Relaxed structures from a DFT study of a vacancy of Zr next to interstitial H in HfZrO4 (Pc); polar orthorhombic phase, Hf and Zr in alternate (001) planes

They can include metastable forms, forms that only their symmetry keeps from distorting, and reference structures, such as a clean host or a free molecule. Many lattices were held, and may come from another functional. Learned potentials proposed many of the starting structures, and made any amorphous part.

A supercell with the defect (1 H, 16 Hf, 64 O and 15 Zr atoms, charge -1), relaxed in r2SCAN:
96
Lattice="10.5309 0 -0.0159 -0.0154 5.0511 10.1562 5.2654 -10.1022 -0.008" pbc="T T T"
Hf 10.693 -8.983 0.025
Hf 5.457 -8.94 -0.002
Hf 13.326 -6.281 0
Hf 8.054 -6.194 0.036
Hf 10.729 -3.865 -0.016
O 6.802 -0.04 1.127
O 3.887 0.35 1.141
O 11.965 -5.257 1.251
O 4.05 -4.974 1.265
O 6.678 -4.977 1.296
O 9.367 -4.841 1.273
O 1.429 -0.263 1.287
O 9.377 0.148 1.255
O 3.603 -2.376 1.624
O 5.069 -2.606 1.685
O 5.988 -7.912 1.766
O 11.19 -7.929 1.797
O 13.85 -7.273 1.808
O 11.31 -2.873 1.8
O 8.488 -2.173 1.808
O 8.523 -7.118 1.879
Zr 5.107 -6.277 2.546
Zr 10.386 -6.264 2.53
Zr 13.018 -3.943 2.537
Zr 10.385 -1.176 2.516
Zr 2.544 1.129 2.529
Zr 7.695 1.104 2.544
Zr 7.853 -3.888 2.634
O 6.515 -5.266 3.813
O 11.778 -5.226 3.795
O 3.882 -4.851 3.841
O 9.164 -4.87 3.813
O 1.215 -0.193 3.817
O 9.17 0.197 3.807
H 5.117 -1.66 3.87
O 6.581 -0.184 3.867
O 3.795 0.256 3.909
O 12.409 -7.877 4.339
O 12.48 -2.828 4.306
O 9.767 -2.225 4.3
O 7.13 -7.906 4.371
O 9.815 -7.242 4.356
O 15.066 -7.234 4.36
O 7.148 -2.886 4.361
O 4.597 -2.142 4.542
Hf 8.077 -6.267 5.047
Hf 8.046 -1.135 5.04
Hf 5.433 1.1 5.02
Hf 13.331 -6.252 5.076
Hf 5.469 -3.956 5.11
Hf 10.733 -3.851 5.055
Hf 2.79 -1.105 5.087
Hf 10.703 1.166 5.07
O 6.691 -5.253 6.334
O 11.962 -5.21 6.295
O 14.594 -4.888 6.342
O 9.324 -4.845 6.284
O 11.943 -0.16 6.336
O 9.292 0.188 6.339
O 6.664 -0.22 6.375
O 4.056 0.193 6.39
O 11.205 -2.852 6.838
O 3.286 2.889 6.84
O 5.939 -2.923 6.918
O 3.302 -2.168 6.893
O 8.571 -2.162 6.876
O 0.655 2.163 6.916
O 5.947 2.156 6.854
O 8.556 2.881 6.913
Zr 10.365 -6.233 7.53
Zr 15.627 -6.248 7.632
Zr 12.99 -3.859 7.607
Zr 7.741 -3.847 7.599
Zr 5.091 -1.206 7.619
Zr 10.336 -1.187 7.642
Zr 2.465 1.216 7.645
Zr 7.682 1.178 7.639
O 11.726 -5.257 8.825
O 9.137 -4.864 8.809
O 6.5 -5.229 8.897
O 14.372 -4.855 8.883
O 6.443 -0.204 8.93
O 11.724 -0.171 8.888
O 3.81 0.162 8.923
O 9.078 0.203 8.913
O 4.445 2.833 9.255
O 7.17 -2.841 9.441
O 12.382 -2.84 9.368
O 4.514 -2.225 9.44
O 1.878 2.226 9.44
O 9.767 -2.169 9.465
O 7.073 2.206 9.477
O 9.78 2.856 9.45
Hf 5.292 1.202 10.117
Hf 8.019 3.896 10.131
Hf 2.864 3.96 10.119

A supercell with the defect (1 H, 16 Hf, 64 O and 15 Zr atoms, charge -1), relaxed in HSE06:
96
Lattice="10.5309 0 -0.0159 -0.0154 5.0511 10.1562 5.2654 -10.1022 -0.008" pbc="T T T"
Hf 10.691 -8.976 0.037
Hf 5.454 -8.932 0.008
Hf 13.329 -6.286 0.011
Hf 8.054 -6.197 0.042
Hf 10.729 -3.858 -0.008
O 6.82 -0.019 1.127
O 3.886 0.348 1.14
O 11.979 -5.246 1.257
O 4.062 -4.988 1.271
O 6.693 -4.959 1.297
O 9.381 -4.853 1.279
O 1.435 -0.246 1.293
O 9.391 0.135 1.258
O 3.594 -2.394 1.603
O 5.031 -2.608 1.667
O 6.001 -7.892 1.754
O 11.202 -7.914 1.787
O 13.864 -7.288 1.796
O 11.318 -2.86 1.787
O 8.497 -2.188 1.795
O 8.539 -7.128 1.868
Zr 10.386 -6.266 2.54
Zr 13.015 -3.942 2.548
Zr 10.39 -1.176 2.523
Zr 2.547 1.135 2.535
Zr 5.107 -6.278 2.558
Zr 7.864 -3.89 2.643
Zr 7.697 1.113 2.557
O 6.508 -5.256 3.814
O 11.767 -5.211 3.797
O 3.873 -4.862 3.843
O 9.156 -4.882 3.817
O 1.21 -0.184 3.818
O 9.165 0.188 3.806
H 5.108 -1.669 3.869
O 6.586 -0.164 3.882
O 3.784 0.259 3.921
O 12.401 -7.858 4.322
O 9.809 -7.249 4.342
O 15.058 -7.244 4.346
O 7.145 -2.876 4.343
O 12.476 -2.818 4.292
O 9.763 -2.236 4.284
O 7.123 -7.893 4.353
O 4.588 -2.153 4.533
Hf 8.046 -1.135 5.046
Hf 5.433 1.107 5.03
Hf 8.078 -6.273 5.057
Hf 13.333 -6.254 5.087
Hf 5.476 -3.952 5.118
Hf 10.732 -3.846 5.066
Hf 2.792 -1.106 5.095
Hf 10.706 1.171 5.076
O 6.708 -5.235 6.339
O 11.977 -5.196 6.304
O 9.342 -4.859 6.291
O 14.612 -4.899 6.347
O 11.957 -0.144 6.34
O 9.306 0.177 6.343
O 6.677 -0.208 6.385
O 4.069 0.18 6.398
O 11.215 -2.834 6.829
O 5.959 2.172 6.845
O 3.299 2.872 6.827
O 5.952 -2.906 6.905
O 3.312 -2.18 6.886
O 8.584 -2.176 6.864
O 0.669 2.184 6.898
O 8.567 2.867 6.902
Zr 10.365 -6.235 7.545
Zr 15.625 -6.25 7.639
Zr 12.985 -3.851 7.618
Zr 7.739 -3.838 7.608
Zr 5.09 -1.209 7.625
Zr 10.331 -1.187 7.65
Zr 2.462 1.22 7.652
Zr 7.678 1.183 7.65
O 11.71 -5.242 8.831
O 9.118 -4.877 8.809
O 6.483 -5.215 8.899
O 14.356 -4.866 8.883
O 6.429 -0.195 8.93
O 11.707 -0.156 8.887
O 3.797 0.157 8.928
O 9.062 0.192 8.913
O 4.433 2.824 9.246
O 7.162 -2.83 9.427
O 12.375 -2.827 9.357
O 4.506 -2.233 9.425
O 9.758 -2.177 9.45
O 1.864 2.239 9.419
O 9.769 2.845 9.432
O 7.061 2.219 9.462
Hf 5.286 1.199 10.118
Hf 8.02 3.895 10.139
Hf 2.856 3.961 10.123

A supercell with the defect (1 H, 16 Hf, 64 O and 15 Zr atoms, charge -1), relaxed in PBEsol:
96
Lattice="10.5309 0 -0.0159 -0.0154 5.0511 10.1562 5.2654 -10.1022 -0.008" pbc="T T T"
Hf 10.694 -8.983 0.023
Hf 5.457 -8.94 -0.004
Hf 13.327 -6.283 -0.003
Hf 8.054 -6.196 0.035
O 6.802 -0.041 1.133
O 3.881 0.35 1.145
O 11.961 -5.261 1.256
O 4.046 -4.98 1.27
O 6.677 -4.976 1.301
O 9.368 -4.843 1.28
O 1.423 -0.262 1.291
O 9.374 0.15 1.262
O 3.599 -2.393 1.601
O 5.051 -2.611 1.668
O 5.993 -7.907 1.762
O 11.195 -7.929 1.795
O 13.854 -7.28 1.806
O 11.317 -2.871 1.796
O 8.495 -2.179 1.804
O 8.528 -7.122 1.878
Zr 5.106 -6.275 2.544
Zr 10.384 -6.264 2.528
Zr 13.013 -3.95 2.533
Zr 10.38 -1.178 2.515
Zr 2.536 1.127 2.527
Zr 7.696 1.105 2.543
Zr 7.858 -3.895 2.634
O 6.516 -5.265 3.814
O 11.778 -5.23 3.798
O 9.168 -4.871 3.816
O 3.882 -4.849 3.844
O 1.212 -0.195 3.818
O 9.165 0.196 3.81
H 5.182 -1.599 3.934
O 6.572 -0.193 3.873
O 3.789 0.264 3.918
O 12.41 -7.882 4.333
O 12.488 -2.832 4.302
O 9.771 -2.223 4.296
O 7.129 -7.906 4.364
O 9.818 -7.238 4.353
O 15.066 -7.233 4.352
O 7.154 -2.888 4.355
O 4.612 -2.128 4.554
Hf 8.078 -6.267 5.045
Hf 8.05 -1.135 5.043
Hf 5.433 1.105 5.024
Hf 13.334 -6.253 5.074
Hf 5.47 -3.954 5.109
Hf 10.738 -3.851 5.054
Hf 2.793 -1.107 5.091
Hf 10.704 1.167 5.069
O 6.691 -5.251 6.34
O 11.963 -5.209 6.302
O 14.594 -4.887 6.349
O 9.323 -4.843 6.289
O 11.943 -0.158 6.343
O 9.293 0.188 6.347
O 6.665 -0.217 6.382
O 4.056 0.195 6.4
O 11.209 -2.848 6.836
O 3.29 2.887 6.836
O 5.944 -2.921 6.918
O 3.303 -2.168 6.898
O 8.575 -2.165 6.875
O 0.66 2.169 6.908
O 5.951 2.162 6.852
O 8.561 2.877 6.908
Zr 10.362 -6.229 7.528
Zr 15.624 -6.247 7.629
Zr 12.987 -3.86 7.606
Zr 7.737 -3.848 7.597
Zr 5.091 -1.205 7.617
Zr 10.332 -1.186 7.642
Zr 2.462 1.216 7.643
Zr 7.677 1.178 7.64
O 11.724 -5.257 8.828
O 9.136 -4.862 8.81
O 6.498 -5.23 8.897
O 14.37 -4.854 8.886
O 6.444 -0.208 8.931
O 11.725 -0.173 8.89
O 3.808 0.162 8.925
O 9.078 0.204 8.916
O 4.442 2.838 9.247
O 7.172 -2.846 9.437
O 12.382 -2.846 9.365
O 4.516 -2.222 9.435
O 1.874 2.225 9.429
O 9.78 2.858 9.443
O 9.768 -2.167 9.461
O 7.073 2.204 9.468
Hf 5.287 1.201 10.112
Hf 10.714 1.184 10.136
Hf 8.02 3.895 10.128
Hf 2.861 3.964 10.114

A supercell with the defect (1 H, 16 Hf, 64 O and 15 Zr atoms, charge -1), relaxed in RPBE:
96
Lattice="10.5309 0 -0.0159 -0.0154 5.0511 10.1562 5.2654 -10.1022 -0.008" pbc="T T T"
Hf 10.691 -8.99 0.018
Hf 13.323 -6.282 -0.01
Hf 8.053 -6.196 0.028
O 6.767 -0.075 1.141
O 11.946 -5.27 1.249
O 3.883 0.35 1.151
O 4.032 -4.96 1.262
O 6.659 -5.002 1.297
O 9.35 -4.827 1.271
O 1.416 -0.279 1.285
O 9.354 0.162 1.255
O 5.108 -2.604 1.707
O 3.635 -2.359 1.667
O 5.977 -7.927 1.784
O 11.179 -7.943 1.817
O 13.836 -7.265 1.829
O 11.304 -2.88 1.819
O 8.475 -2.164 1.831
O 8.51 -7.11 1.899
Zr 5.1 -6.276 2.532
Zr 10.379 -6.261 2.518
Zr 13.016 -3.945 2.521
Zr 10.371 -1.176 2.507
Zr 2.536 1.126 2.522
Zr 7.684 1.092 2.531
Zr 7.838 -3.893 2.62
O 6.517 -5.279 3.804
O 11.787 -5.247 3.787
O 9.17 -4.853 3.802
O 3.888 -4.838 3.831
O 1.216 -0.207 3.807
O 6.564 -0.219 3.841
O 9.167 0.21 3.8
H 5.165 -1.616 3.901
O 3.805 0.255 3.885
O 12.499 -2.847 4.316
O 9.786 -2.201 4.318
O 12.428 -7.913 4.356
O 9.833 -7.224 4.371
O 15.084 -7.216 4.373
O 7.162 -2.905 4.37
O 1.881 2.173 4.399
O 4.622 -2.119 4.549
Hf 8.075 -6.265 5.039
Hf 10.735 -3.852 5.045
Hf 8.041 -1.138 5.032
Hf 5.431 1.094 5.007
Hf 13.328 -6.256 5.064
Hf 5.461 -3.957 5.099
Hf 2.79 -1.105 5.074
Hf 10.697 1.163 5.066
O 6.67 -5.27 6.332
O 11.946 -5.224 6.293
O 14.573 -4.876 6.339
O 9.304 -4.832 6.281
O 11.925 -0.179 6.335
O 9.273 0.199 6.339
O 6.646 -0.232 6.366
O 4.037 0.207 6.383
O 5.926 -2.936 6.938
O 11.194 -2.865 6.855
O 3.291 -2.16 6.908
O 8.558 -2.153 6.896
O 5.936 2.144 6.871
O 11.172 2.148 6.926
O 3.273 2.9 6.861
O 8.545 2.89 6.932
Zr 10.361 -6.232 7.517
Zr 15.62 -6.244 7.623
Zr 7.735 -3.856 7.589
Zr 12.985 -3.865 7.596
Zr 5.085 -1.204 7.61
Zr 10.331 -1.186 7.633
Zr 2.46 1.208 7.635
Zr 7.678 1.171 7.629
O 11.736 -5.276 8.819
O 9.148 -4.848 8.806
O 6.511 -5.251 8.889
O 14.381 -4.841 8.876
O 6.453 -0.22 8.921
O 11.736 -0.191 8.881
O 3.818 0.171 8.911
O 9.09 0.217 8.905
O 4.47 2.855 9.267
O 12.397 -2.867 9.383
O 7.186 -2.864 9.454
O 4.531 -2.207 9.454
O 9.785 -2.152 9.481
O 1.906 2.199 9.465
O 7.097 2.181 9.492
O 9.799 2.879 9.47
Hf 5.443 -3.895 10.146
Hf 5.299 1.206 10.116
Hf 10.713 1.183 10.13
Hf 8.013 3.896 10.125
Hf 2.872 3.957 10.119
